Relaxed surfaces of RuPtGa3 (I4mm)

Miller indices refer to the conventional cell with roughly a = 3.1 Å, c = 14.5 Å. A slab's termination, or an adsorbate's site, needn't be the most stable one. Unless it was free, the lattice is the bulk crystal's, which may come from another functional.

A (105) slab (18 Ga, 6 Pt and 6 Ru atoms), relaxed in r2SCAN with the first 10 atoms held:
30
Lattice="3.2128 0 0 -1.6064 10.6265 0 0 0 25.0619" pbc="T T F"
Ga 1.606 5.08 11.42
Pt 1.606 9.328 11.417
Ga 1.606 0.901 11.503
Ru 0 3.059 11.541
Ga 0 7.252 11.474
Ga 1.606 2.651 13.524
Pt 1.606 6.899 13.521
Ru 0 0.631 13.645
Ga 0 4.823 13.578
Ga 0 9.099 13.607
Ga 1.606 9.637 6.788
Ga 1.606 1.441 6.93
Ga 1.606 5.636 7.279
Pt 0 3.534 7.417
Ru 0 7.722 7.454
Ga 0 9.712 9.141
Pt 0 1.093 9.357
Ga 1.606 3.254 9.408
Ga 1.606 7.48 9.352
Ru 0 5.459 9.54
Pt 1.606 4.42 15.534
Ga 1.606 0.194 15.705
Ga 0 2.386 15.681
Ga 0 6.748 15.685
Ru 1.606 8.861 15.692
Pt 1.606 2.219 17.627
Ru 1.606 6.395 17.58
Ga 0 4.4 17.944
Ga 0 8.417 17.859
Ga 0 0.157 18.08
